Relaxed structures from a DFT study of interstitial H in amorphous In-Ga-Zn oxide (In:Ga:Zn = 2:1:1)

They can include metastable forms and reference structures, such as a clean host or a free molecule. Learned potentials proposed many of the starting structures, and made any amorphous part.

A periodic cell (Ga18HIn36O99Zn18, charge +1), relaxed in r2SCAN:
172
Lattice="12.9428 0 0 0 12.9428 0 0 0 12.9428" pbc="T T T"
O 4.493 3.155 0.016
O 9.157 4.01 0.148
O 8.682 11.662 0.057
O 1.829 2.67 0.159
O 6.945 8.932 0.225
O 2.384 12.522 0.437
In 12.405 9.277 0.513
O 10.025 0.998 0.626
In 3.564 1.331 0.72
O 10.039 8.68 0.659
Zn 8.55 9.901 0.769
O 12.235 2.948 0.869
In 1.385 6.328 0.9
Zn 7.013 7.149 0.862
In 4.976 4.948 1.065
Zn 5.565 10.019 1.158
O 3.629 9.482 1.283
O 11.15 11.259 1.293
O 5.858 11.889 1.335
Zn 2.583 11.147 1.751
In 7.267 2.232 1.875
Ga 0.903 2.877 1.901
Ga 8.848 4.655 1.895
Zn 9.296 12.374 1.908
O 10.775 5.25 2.021
O 12.46 7.705 1.962
O 5.491 6.829 2.069
O 0.796 10.291 2.056
In 10.821 2.066 2.175
O 6.752 4.238 2.195
O 8.322 6.44 2.207
In 10.323 7.316 2.249
O 0.985 4.71 2.274
O 5.219 1.559 2.412
Ga 12.339 11.508 2.643
O 2.424 1.995 2.651
O 3.781 4.616 2.735
O 9.065 3.032 2.793
O 2.259 7.021 2.811
O 8.61 10.455 2.772
O 7.747 0.416 2.856
Ga 5.919 12.77 2.891
In 4.094 8.109 3.002
O 0.302 0.058 3.14
H 7.685 10.508 3.066
Zn 12.114 4.652 3.335
In 0.925 8.633 3.293
O 5.421 9.726 3.331
O 3.154 12.145 3.328
O 10.48 0.323 3.401
O 12.417 2.709 3.454
Ga 2.207 5.26 3.549
Ga 1.998 0.551 3.748
In 6.484 5.83 3.685
In 4.335 2.977 3.806
O 11.663 10.493 4.003
O 10.135 7.797 4.297
O 2.772 9.209 4.565
In 9.66 10.018 4.614
O 5.772 12.325 4.628
In 8.796 0.814 4.684
O 0.019 5.723 4.655
O 5.057 7.142 4.712
In 12.12 0.951 4.802
In 4.136 10.937 4.777
Zn 6.2 8.754 4.852
O 5.494 4.404 5.041
O 2.61 4.458 5.114
O 7.938 5.553 5.235
Zn 11.71 7.246 5.217
O 0.219 8.568 5.164
O 1.301 1.343 5.338
O 7.288 2.224 5.276
O 4.085 1.813 5.466
O 7.938 9.111 5.486
Zn 5.83 1.001 5.718
Zn 8.746 7.29 5.695
O 8.715 11.845 5.684
O 10.391 1.64 5.779
Ga 12.484 10.332 5.767
Ga 7.107 3.964 5.904
O 12.593 12.189 6.074
In 4.136 5.79 6.189
Ga 2.06 8.625 6.25
O 5.389 9.915 6.267
O 3.07 11.902 6.32
Ga 0.625 5.647 6.414
O 10.822 9.845 6.438
In 2.463 2.793 6.464
O 2.151 6.755 6.456
Zn 1.371 12.719 6.651
In 7.173 10.806 6.927
O 12.072 6.664 7.048
O 0.82 9.791 7.146
Zn 10.189 11.525 7.069
O 5.937 12.819 7.409
O 0.894 4.148 7.501
O 5.35 6.944 7.519
Ga 9.975 1.667 7.556
O 3.671 4.211 7.626
O 8.86 7.564 7.643
Ga 4.047 12.703 7.646
O 6.869 4.333 7.721
O 3.205 8.952 7.743
Ga 5 8.771 7.762
O 2.664 1.128 7.901
Zn 12.621 8.305 7.939
O 8.174 1.782 8.023
O 10.43 0.026 8.212
O 10.435 3.286 8.222
In 7.242 6.411 8.311
O 8.763 10.725 8.317
Zn 5.208 3.638 8.636
Zn 10.614 6.425 8.734
O 6.41 9.393 8.733
Ga 6.83 0.841 8.824
Zn 2.254 4.83 8.833
Ga 9.233 9.012 8.804
O 12.937 1.646 8.938
Zn 8.548 3.616 8.858
O 10.992 8.517 9.047
In 2.094 10.265 8.972
O 3.857 11.509 8.978
In 12.224 3.687 9.153
O 8.964 5.501 9.335
O 5.428 1.866 9.38
O 0.402 11.498 9.374
Ga 1.766 1.479 9.486
O 12.217 5.705 9.601
O 0.837 8.564 9.592
In 11.874 0.028 9.703
Zn 9.073 12.127 9.828
O 7.307 12.75 10.249
O 1.572 3.189 10.292
O 6.663 6.811 10.261
In 12.235 9.877 10.316
O 2.455 5.895 10.358
O 4.702 4.238 10.492
O 8.705 8.809 10.639
O 10.665 11.206 10.563
O 7.763 3.341 10.709
O 2.331 0.403 10.806
O 10.065 0.716 10.8
In 0.538 6.855 10.83
In 6.512 9.063 10.859
In 4.129 12.076 10.929
In 4.729 6.261 11.016
O 4.513 8.274 11.108
O 11.329 3.329 11.182
O 2.523 10.679 11.177
In 8.036 5.381 11.309
In 5.844 2.527 11.403
O 11.791 8.244 11.649
In 2.826 4.084 11.749
O 5.651 10.821 11.701
O 12.696 0.358 11.757
Ga 9.969 8.066 11.781
In 9.249 2.221 11.907
In 0.088 2.373 11.943
Ga 1.29 12.107 11.87
O 4.925 0.653 12.083
O 9.734 6.304 12.102
O 12.927 10.78 12.157
In 3.05 9.025 12.273
O 0.205 5.408 12.401
In 10.8 12.282 12.419
In 6.827 12.478 12.408
O 6.352 5.723 12.584
In 11.171 4.824 12.735
O 1.307 8.04 12.656
O 7.318 1.646 12.819
O 3.316 5.793 12.926

A periodic cell (Ga18HIn36O99Zn18, charge +1), relaxed in HSE06:
172
Lattice="12.9428 0 0 0 12.9428 0 0 0 12.9428" pbc="T T T"
O 1.829 2.678 0.13
O 9.192 3.996 0.147
O 8.675 11.672 0.07
O 6.939 8.942 0.245
O 2.398 12.517 0.427
In 12.416 9.267 0.518
O 10.019 1.004 0.636
In 3.556 1.334 0.691
O 10.015 8.654 0.671
Zn 8.552 9.908 0.782
O 12.245 2.927 0.865
In 1.403 6.31 0.887
Zn 7.005 7.152 0.869
In 4.992 4.931 1.048
Zn 5.563 10.02 1.191
O 3.626 9.478 1.283
O 11.164 11.254 1.277
O 5.879 11.888 1.335
Zn 2.572 11.145 1.752
In 7.281 2.238 1.869
Ga 0.903 2.878 1.884
Ga 8.872 4.661 1.879
Zn 9.289 12.389 1.918
O 10.785 5.261 2.009
O 12.451 7.728 1.975
O 5.483 6.809 2.071
O 0.792 10.276 2.077
In 10.818 2.076 2.172
O 6.748 4.23 2.182
O 8.33 6.429 2.201
O 1.002 4.707 2.276
In 10.326 7.314 2.262
O 5.228 1.564 2.399
O 2.415 1.98 2.61
Ga 12.335 11.493 2.641
O 3.808 4.575 2.716
O 9.069 3.046 2.776
O 2.271 7.008 2.799
O 8.618 10.476 2.789
O 7.746 0.441 2.87
Ga 5.928 12.785 2.879
In 4.098 8.1 3.002
O 0.281 0.053 3.13
H 7.698 10.533 3.08
Zn 12.121 4.647 3.338
In 0.938 8.613 3.29
O 5.401 9.718 3.336
O 3.122 12.134 3.338
O 10.464 0.353 3.405
O 12.409 2.704 3.443
Ga 2.259 5.239 3.514
Ga 1.977 0.555 3.715
In 6.479 5.81 3.672
In 4.374 2.961 3.795
O 11.634 10.525 4.015
O 10.129 7.808 4.297
O 2.778 9.197 4.567
In 9.658 10.02 4.625
O 5.747 12.334 4.606
In 8.798 0.814 4.699
O 12.9 5.726 4.68
O 5.06 7.127 4.697
In 12.117 0.95 4.789
In 4.13 10.94 4.769
Zn 6.181 8.754 4.859
O 5.496 4.403 5.028
O 2.609 4.49 5.107
O 0.216 8.598 5.146
O 7.922 5.556 5.22
Zn 11.71 7.268 5.227
O 1.308 1.364 5.306
O 7.296 2.221 5.295
O 4.094 1.842 5.46
O 7.929 9.122 5.471
Zn 5.826 0.992 5.719
Zn 8.733 7.296 5.69
O 8.696 11.848 5.698
O 10.399 1.604 5.797
Ga 12.481 10.351 5.763
Ga 7.104 3.968 5.896
O 12.623 12.201 6.049
In 4.127 5.799 6.181
Ga 2.054 8.633 6.251
O 5.391 9.924 6.273
O 3.087 11.909 6.309
In 2.471 2.811 6.441
Ga 0.614 5.657 6.413
O 10.826 9.864 6.438
O 2.141 6.766 6.453
Zn 1.397 12.748 6.61
In 7.179 10.78 6.93
O 12.072 6.683 7.062
O 0.813 9.789 7.146
Zn 10.161 11.524 7.086
O 5.923 12.831 7.42
O 0.896 4.151 7.484
O 5.347 6.954 7.496
Ga 9.986 1.656 7.572
O 3.673 4.221 7.611
O 8.805 7.587 7.64
Ga 4.04 12.698 7.647
O 6.872 4.341 7.709
O 3.195 8.965 7.749
Ga 4.987 8.774 7.761
O 2.661 1.139 7.884
Zn 12.6 8.329 7.948
O 8.188 1.778 8.038
O 10.442 0.017 8.237
O 10.451 3.273 8.229
In 7.226 6.408 8.303
O 8.746 10.711 8.329
Zn 5.206 3.652 8.634
O 6.379 9.397 8.75
Ga 6.832 0.847 8.825
Zn 2.252 4.813 8.836
Zn 10.632 6.418 8.752
Ga 9.21 8.997 8.825
Zn 8.556 3.618 8.856
O 12.936 1.643 8.988
In 2.074 10.26 8.981
O 3.815 11.527 8.984
O 10.969 8.512 9.065
In 12.229 3.677 9.156
O 8.959 5.51 9.314
O 5.449 1.888 9.387
O 0.385 11.473 9.398
Ga 1.778 1.475 9.48
O 12.24 5.689 9.601
O 0.817 8.565 9.606
In 11.883 0.016 9.726
Zn 9.086 12.138 9.838
O 6.649 6.796 10.245
O 1.614 3.183 10.27
In 12.224 9.87 10.343
O 7.327 12.778 10.255
O 2.455 5.89 10.363
O 4.71 4.248 10.495
O 10.672 11.214 10.595
O 7.774 3.353 10.723
O 8.688 8.796 10.658
O 2.322 0.386 10.798
O 10.082 0.728 10.825
In 0.546 6.848 10.827
In 6.501 9.065 10.866
In 4.125 12.066 10.929
In 4.734 6.256 11.028
O 11.373 3.331 11.182
O 4.53 8.255 11.17
O 2.541 10.664 11.179
In 8.029 5.392 11.281
In 5.852 2.521 11.398
In 2.842 4.074 11.731
O 11.78 8.249 11.668
O 5.668 10.838 11.666
O 12.697 0.338 11.776
Ga 9.961 8.055 11.798
In 9.236 2.215 11.918
In 0.09 2.348 11.943
Ga 1.295 12.092 11.87
O 4.923 0.647 12.07
O 9.733 6.285 12.067
O 0.022 10.746 12.165
In 3.046 9.023 12.283
O 0.184 5.441 12.414
In 10.785 12.296 12.434
In 6.824 12.474 12.402
O 6.363 5.727 12.578
In 11.174 4.822 12.718
O 1.321 8.02 12.66
O 7.312 1.647 12.821
O 4.499 3.145 12.938
O 3.319 5.758 12.929

A periodic cell (Ga18In36O99Zn18), relaxed in r2SCAN:
171
Lattice="12.9428 0 0 0 12.9428 0 0 0 12.9428" pbc="T T T"
O 4.491 3.15 0.033
O 3.307 5.784 0.004
O 8.689 11.619 0.051
O 1.828 2.644 0.174
O 9.153 4.01 0.153
O 6.954 8.938 0.248
O 2.405 12.513 0.447
In 12.406 9.299 0.494
O 9.991 0.979 0.649
O 10.047 8.675 0.647
In 3.592 1.31 0.74
O 12.228 2.927 0.88
In 1.365 6.345 0.92
Zn 7.001 7.153 0.868
Zn 8.539 9.889 0.948
In 4.966 4.947 1.086
O 11.29 11.233 1.224
O 3.663 9.458 1.28
Zn 5.63 9.991 1.29
O 5.811 11.889 1.325
Zn 2.651 11.127 1.747
In 7.265 2.231 1.885
Ga 0.901 2.86 1.91
Ga 8.855 4.657 1.901
O 12.469 7.707 1.94
O 10.777 5.259 2.016
O 0.868 10.272 2.021
Zn 9.289 12.265 2.001
O 5.481 6.83 2.084
In 10.812 2.036 2.183
O 6.736 4.231 2.217
O 8.317 6.435 2.208
In 10.322 7.332 2.241
O 0.978 4.697 2.273
O 5.223 1.534 2.423
Ga 12.422 11.492 2.615
O 2.431 1.997 2.673
O 9.071 3.039 2.798
O 3.77 4.621 2.762
O 2.223 7.017 2.841
O 8.743 10.523 2.759
O 7.751 0.44 2.873
Ga 5.973 12.722 2.902
In 4.056 8.085 3.029
O 0.311 0.074 3.13
Zn 12.101 4.637 3.325
In 0.874 8.658 3.311
O 5.345 9.721 3.343
O 3.135 12.13 3.347
O 10.487 0.315 3.428
O 12.412 2.7 3.459
Ga 2.18 5.249 3.565
In 6.485 5.84 3.699
Ga 2.002 0.55 3.766
In 4.347 2.965 3.798
O 11.791 10.423 3.956
O 10.142 7.758 4.293
In 9.632 10.041 4.511
O 2.743 9.209 4.58
O 5.75 12.322 4.64
In 8.793 0.821 4.7
O 0.019 5.683 4.66
O 5.07 7.16 4.729
In 12.116 0.938 4.805
Zn 6.243 8.81 4.795
In 4.114 10.933 4.798
O 5.486 4.407 5.049
O 2.583 4.467 5.141
O 7.934 5.555 5.249
Zn 11.696 7.202 5.226
O 0.221 8.496 5.198
O 7.281 2.235 5.284
O 1.292 1.327 5.358
O 4.081 1.815 5.466
O 7.95 9.105 5.508
Zn 5.83 1 5.712
Zn 8.756 7.302 5.696
O 8.69 11.888 5.72
O 10.395 1.65 5.79
Ga 12.473 10.303 5.753
Ga 7.101 3.97 5.915
O 12.565 12.172 6.074
In 4.14 5.79 6.193
Ga 2.05 8.609 6.254
O 5.396 9.918 6.261
O 10.773 9.864 6.345
O 3.049 11.912 6.332
Ga 0.639 5.619 6.413
In 2.463 2.785 6.471
O 2.154 6.742 6.496
Zn 1.337 12.693 6.673
In 7.19 10.8 6.907
Zn 10.187 11.531 7.042
O 12.074 6.623 7.055
O 0.809 9.785 7.139
O 5.93 12.84 7.409
O 0.899 4.133 7.521
O 5.345 6.931 7.538
Ga 9.986 1.662 7.568
O 3.676 4.207 7.632
Ga 4.043 12.721 7.64
O 6.868 4.336 7.732
O 8.883 7.542 7.65
Ga 5.012 8.767 7.745
O 3.214 8.958 7.731
O 2.669 1.141 7.915
Zn 12.657 8.261 7.935
O 8.182 1.792 8.024
O 10.438 0.015 8.219
O 10.447 3.28 8.238
In 7.246 6.416 8.32
O 8.773 10.72 8.315
Zn 5.209 3.642 8.65
Zn 10.616 6.418 8.728
O 6.429 9.362 8.725
Ga 6.835 0.848 8.821
Zn 2.266 4.83 8.841
Ga 9.242 9.008 8.794
Zn 8.554 3.614 8.867
O 12.937 1.639 8.957
O 11.014 8.539 9.004
In 2.112 10.265 8.971
O 3.869 11.516 8.961
In 12.233 3.686 9.173
O 8.967 5.493 9.343
O 0.413 11.5 9.321
O 5.433 1.871 9.386
Ga 1.768 1.477 9.498
O 12.214 5.708 9.618
O 0.858 8.55 9.575
In 11.882 0.013 9.719
Zn 9.082 12.121 9.816
O 7.331 12.774 10.248
O 1.568 3.182 10.311
O 6.67 6.793 10.275
In 12.25 9.872 10.285
O 2.458 5.886 10.369
O 4.696 4.23 10.509
O 8.716 8.789 10.622
O 10.684 11.208 10.565
O 7.764 3.339 10.719
O 2.339 0.393 10.809
O 10.07 0.721 10.808
In 0.544 6.858 10.842
In 6.531 9.06 10.868
In 4.162 12.079 10.909
In 4.731 6.253 11.033
O 4.531 8.265 11.116
O 11.339 3.32 11.196
O 2.576 10.678 11.159
In 8.04 5.377 11.32
In 5.844 2.519 11.414
O 11.791 8.246 11.63
O 5.694 10.835 11.641
O 12.697 0.324 11.775
In 2.814 4.078 11.774
Ga 9.967 8.072 11.792
In 9.239 2.211 11.924
Ga 1.319 12.095 11.88
In 0.083 2.34 11.961
O 4.937 0.648 12.083
O 9.742 6.301 12.099
O 0.084 10.716 12.09
In 3.068 9.03 12.28
O 0.209 5.405 12.414
In 10.741 12.28 12.431
In 6.849 12.452 12.42
O 6.35 5.714 12.601
O 1.326 8.026 12.635
In 11.174 4.821 12.737
O 7.312 1.642 12.829

A periodic cell (Ga18HIn36O99Zn18, net moment 1 μB), relaxed in r2SCAN:
172
Lattice="12.9428 0 0 0 12.9428 0 0 0 12.9428" pbc="T T T"
O 1.845 2.627 0.247
O 9.175 3.988 0.157
O 6.996 8.872 0.153
In 12.373 9.333 0.508
O 2.423 12.517 0.498
O 10.091 0.968 0.595
O 9.989 8.708 0.708
Zn 5.485 10.075 0.701
In 3.627 1.323 0.839
O 12.249 2.954 0.887
In 1.381 6.327 0.897
Zn 7.019 7.118 0.865
Zn 8.477 9.928 0.923
In 4.958 4.917 1.108
O 11.28 11.277 1.196
O 3.664 9.517 1.251
O 6.104 11.738 1.382
Ga 8.743 4.546 1.906
O 12.447 7.709 1.922
Zn 2.642 11.181 1.851
Zn 9.39 12.355 1.885
In 7.075 2.042 2.004
Ga 0.906 2.866 1.964
O 0.838 10.306 2.005
O 10.744 5.186 2.058
O 5.496 6.852 2.068
In 10.818 2.083 2.156
O 6.757 4.186 2.22
O 8.306 6.378 2.201
In 10.3 7.255 2.213
O 0.978 4.724 2.278
O 5.066 1.715 2.394
Ga 12.389 11.557 2.624
O 2.362 2.008 2.81
O 9.003 2.907 2.791
O 3.746 4.722 2.775
O 2.277 7.073 2.787
O 8.445 10.62 2.803
O 7.812 0.29 2.895
In 4.152 8.191 2.982
Ga 6.75 11.556 3.084
O 0.379 0.045 3.221
In 0.931 8.65 3.241
Zn 12.117 4.661 3.341
O 10.583 0.325 3.362
O 12.414 2.72 3.472
O 5.472 9.838 3.455
O 3.137 12.115 3.464
Ga 2.138 5.323 3.603
In 6.465 5.814 3.682
In 4.222 3.018 3.808
O 11.648 10.413 3.851
Ga 2.06 0.558 3.959
O 10.115 7.762 4.256
In 9.629 10.034 4.484
In 8.865 0.921 4.606
O 0.11 5.714 4.641
O 2.822 9.21 4.584
O 5.059 7.159 4.699
In 12.142 0.976 4.815
H 1.091 11.072 4.802
O 6.077 12.077 4.773
Zn 6.188 8.726 4.947
In 4.144 10.968 4.897
O 2.611 4.408 5.114
O 5.463 4.397 5.057
O 0.24 8.517 5.109
O 7.272 2.23 5.244
O 7.909 5.553 5.239
Zn 11.704 7.247 5.166
O 4.014 1.699 5.387
Zn 5.81 0.948 5.498
O 1.244 1.246 5.548
O 7.952 9.152 5.459
Ga 12.5 10.302 5.604
O 8.875 11.921 5.577
Zn 8.735 7.307 5.675
O 10.411 1.742 5.751
Ga 7.079 3.958 5.913
O 12.364 12.153 6.064
In 4.139 5.779 6.185
Ga 2.088 8.623 6.254
O 10.857 9.787 6.322
Ga 0.622 5.678 6.443
O 2.171 6.757 6.446
O 5.42 9.922 6.369
O 2.991 11.948 6.398
In 2.454 2.76 6.504
In 7.195 11.045 6.618
Zn 1.142 12.517 6.946
O 12.053 6.687 7.006
Zn 10.302 11.522 6.967
O 0.813 9.78 7.097
O 5.916 12.918 7.354
Ga 9.976 1.7 7.526
O 0.892 4.198 7.54
O 5.335 6.94 7.507
O 3.68 4.212 7.625
O 8.838 7.536 7.626
O 6.857 4.326 7.734
Ga 4.027 12.798 7.658
Zn 12.486 8.416 7.817
Ga 5.042 8.777 7.823
O 3.227 8.964 7.772
O 2.859 1.314 8.039
O 8.186 1.787 8.025
O 10.445 0.044 8.155
O 10.43 3.304 8.238
O 8.707 10.78 8.165
In 7.205 6.423 8.345
Zn 5.192 3.614 8.661
Zn 10.55 6.483 8.734
Ga 9.087 9.061 8.731
Ga 6.827 0.841 8.807
Zn 2.288 4.845 8.842
O 6.503 9.173 8.825
O 0.02 1.734 8.908
Zn 8.539 3.623 8.87
In 2.13 10.332 8.935
O 0.739 11.961 8.861
O 10.902 8.577 8.974
O 3.95 11.547 8.972
In 12.212 3.735 9.18
O 5.467 1.868 9.447
O 8.939 5.51 9.366
Ga 1.772 1.458 9.512
In 11.942 0.072 9.611
O 12.159 5.767 9.596
O 0.784 8.657 9.561
Zn 9.103 12.189 9.676
O 7.331 12.731 10.226
O 6.642 6.74 10.318
In 12.15 9.787 10.304
O 1.542 3.179 10.367
O 2.428 5.927 10.353
O 10.799 11.294 10.378
O 4.67 4.235 10.495
O 8.72 8.85 10.617
O 7.774 3.319 10.732
O 10.08 0.728 10.758
In 0.523 6.866 10.809
O 2.382 0.455 10.884
In 6.537 8.99 10.897
In 4.179 12.136 10.911
In 4.7 6.24 11.077
O 2.549 10.732 11.134
O 11.347 3.335 11.204
O 4.513 8.259 11.218
In 8.027 5.35 11.344
In 5.866 2.513 11.451
O 12.735 0.352 11.696
O 11.716 8.255 11.672
O 5.66 10.809 11.718
In 2.832 4.033 11.78
Ga 9.885 8.088 11.839
In 9.252 2.199 11.929
Ga 1.349 12.146 11.932
In 0.11 2.377 11.975
O 0.05 10.757 12.025
O 4.986 0.612 12.165
O 9.688 6.322 12.171
In 2.971 9.056 12.246
In 10.811 12.293 12.33
O 0.174 5.436 12.4
In 6.915 12.476 12.424
O 6.337 5.667 12.627
O 1.267 8.038 12.625
In 11.158 4.822 12.766
O 7.345 1.633 12.88
O 4.485 3.156 12.94
O 3.299 5.762 12.927
O 8.778 11.604 12.927

A periodic cell (Ga18HIn36O99Zn18, net moment 1 μB), relaxed in HSE06:
172
Lattice="12.9428 0 0 0 12.9428 0 0 0 12.9428" pbc="T T T"
O 8.774 11.62 -0.001
O 1.856 2.624 0.239
O 9.204 3.973 0.157
O 6.994 8.874 0.16
In 12.387 9.33 0.512
O 2.443 12.513 0.493
O 10.089 0.974 0.609
O 9.955 8.678 0.724
Zn 5.486 10.08 0.7
In 3.637 1.321 0.816
O 12.265 2.933 0.886
In 1.393 6.309 0.883
Zn 7.016 7.117 0.873
Zn 8.477 9.937 0.933
In 4.979 4.901 1.087
O 3.664 9.512 1.244
O 11.306 11.258 1.173
O 6.117 11.738 1.383
Ga 8.757 4.551 1.894
O 12.44 7.729 1.926
Zn 2.636 11.175 1.851
Zn 9.371 12.382 1.895
In 7.082 2.051 1.99
Ga 0.91 2.863 1.958
O 10.756 5.197 2.044
O 0.841 10.284 2.027
O 5.487 6.836 2.069
In 10.82 2.092 2.156
O 6.76 4.182 2.205
O 8.314 6.367 2.197
In 10.303 7.251 2.229
O 0.996 4.722 2.283
O 5.072 1.718 2.364
Ga 12.39 11.534 2.62
O 2.363 2.003 2.799
O 9.008 2.917 2.776
O 3.783 4.679 2.755
O 2.289 7.06 2.775
O 8.443 10.649 2.813
O 7.798 0.32 2.913
In 4.157 8.191 2.976
Ga 6.752 11.584 3.087
O 0.354 0.044 3.197
In 0.932 8.619 3.243
Zn 12.123 4.652 3.345
O 10.562 0.352 3.367
O 12.411 2.712 3.463
O 5.442 9.837 3.46
O 3.104 12.105 3.478
Ga 2.204 5.302 3.559
In 6.449 5.799 3.671
In 4.244 2.989 3.795
Ga 2.024 0.556 3.93
O 11.625 10.441 3.865
O 10.107 7.777 4.255
In 9.616 10.044 4.487
In 8.868 0.934 4.617
O 2.819 9.203 4.589
O 0.032 5.726 4.664
O 5.051 7.149 4.683
H 1.24 11.029 4.696
In 12.138 0.964 4.807
O 6.061 12.077 4.769
In 4.141 10.97 4.893
O 5.456 4.4 5.045
Zn 6.16 8.733 4.952
O 2.6 4.442 5.108
O 0.225 8.548 5.097
O 7.888 5.566 5.223
Zn 11.696 7.256 5.181
O 7.286 2.24 5.263
O 4.044 1.739 5.403
O 7.934 9.167 5.438
Zn 5.826 0.949 5.521
O 1.25 1.263 5.521
Ga 12.465 10.304 5.615
O 8.848 11.937 5.587
Zn 8.72 7.324 5.671
O 10.421 1.712 5.769
Ga 7.07 3.974 5.904
O 12.403 12.147 6.025
In 4.128 5.789 6.177
Ga 2.077 8.633 6.256
O 10.82 9.805 6.32
Ga 0.612 5.681 6.434
O 2.157 6.769 6.447
O 5.418 9.932 6.38
O 3.006 11.956 6.388
In 2.462 2.771 6.485
In 7.192 11.036 6.612
Zn 1.151 12.512 6.927
O 12.054 6.702 7.027
Zn 10.268 11.532 6.975
O 0.799 9.785 7.09
O 5.911 12.92 7.366
Ga 9.988 1.692 7.542
O 0.892 4.201 7.531
O 5.331 6.952 7.484
O 3.678 4.223 7.61
O 8.797 7.559 7.626
O 6.859 4.338 7.723
Ga 4.021 12.803 7.658
Zn 12.498 8.413 7.845
Ga 5.024 8.782 7.828
O 3.211 8.981 7.779
O 2.85 1.322 8.027
O 8.201 1.779 8.042
O 10.461 0.039 8.178
O 10.442 3.295 8.247
O 8.68 10.775 8.177
In 7.19 6.429 8.338
Zn 5.19 3.629 8.655
Zn 10.561 6.482 8.743
Ga 9.079 9.059 8.744
Ga 6.831 0.843 8.809
Zn 2.283 4.838 8.839
Zn 8.542 3.626 8.865
O 6.456 9.17 8.859
In 2.115 10.343 8.94
O 0.748 11.975 8.854
O 0.015 1.736 8.957
O 10.892 8.583 8.986
O 3.927 11.567 8.977
In 12.211 3.731 9.19
O 8.931 5.518 9.344
O 5.487 1.887 9.444
Ga 1.777 1.448 9.511
In 11.955 0.062 9.63
O 12.174 5.758 9.603
O 0.765 8.666 9.576
Zn 9.116 12.198 9.69
O 7.343 12.749 10.234
O 6.626 6.722 10.303
In 12.132 9.773 10.335
O 1.569 3.163 10.375
O 2.425 5.925 10.353
O 10.819 11.303 10.408
O 4.671 4.243 10.494
O 8.708 8.837 10.628
O 7.783 3.328 10.745
O 10.092 0.735 10.785
In 0.533 6.855 10.81
O 2.379 0.435 10.877
In 6.527 8.983 10.912
In 4.179 12.122 10.912
In 4.7 6.233 11.084
O 2.569 10.716 11.131
O 11.386 3.337 11.21
In 8.019 5.359 11.316
O 4.524 8.236 11.278
In 5.877 2.504 11.439
O 12.741 0.337 11.713
O 11.7 8.263 11.7
O 5.667 10.813 11.716
In 2.853 4.012 11.77
In 9.244 2.194 11.942
Ga 9.871 8.076 11.859
Ga 1.359 12.136 11.935
In 0.123 2.36 11.976
O 0.095 10.725 12.024
O 4.989 0.606 12.146
O 9.684 6.301 12.134
In 2.967 9.053 12.249
In 10.803 12.309 12.347
O 0.153 5.462 12.413
In 6.913 12.472 12.421
O 6.345 5.67 12.618
O 1.283 8.016 12.622
In 11.158 4.819 12.755
O 7.342 1.626 12.876
O 4.503 3.144 12.918
O 3.299 5.723 12.928
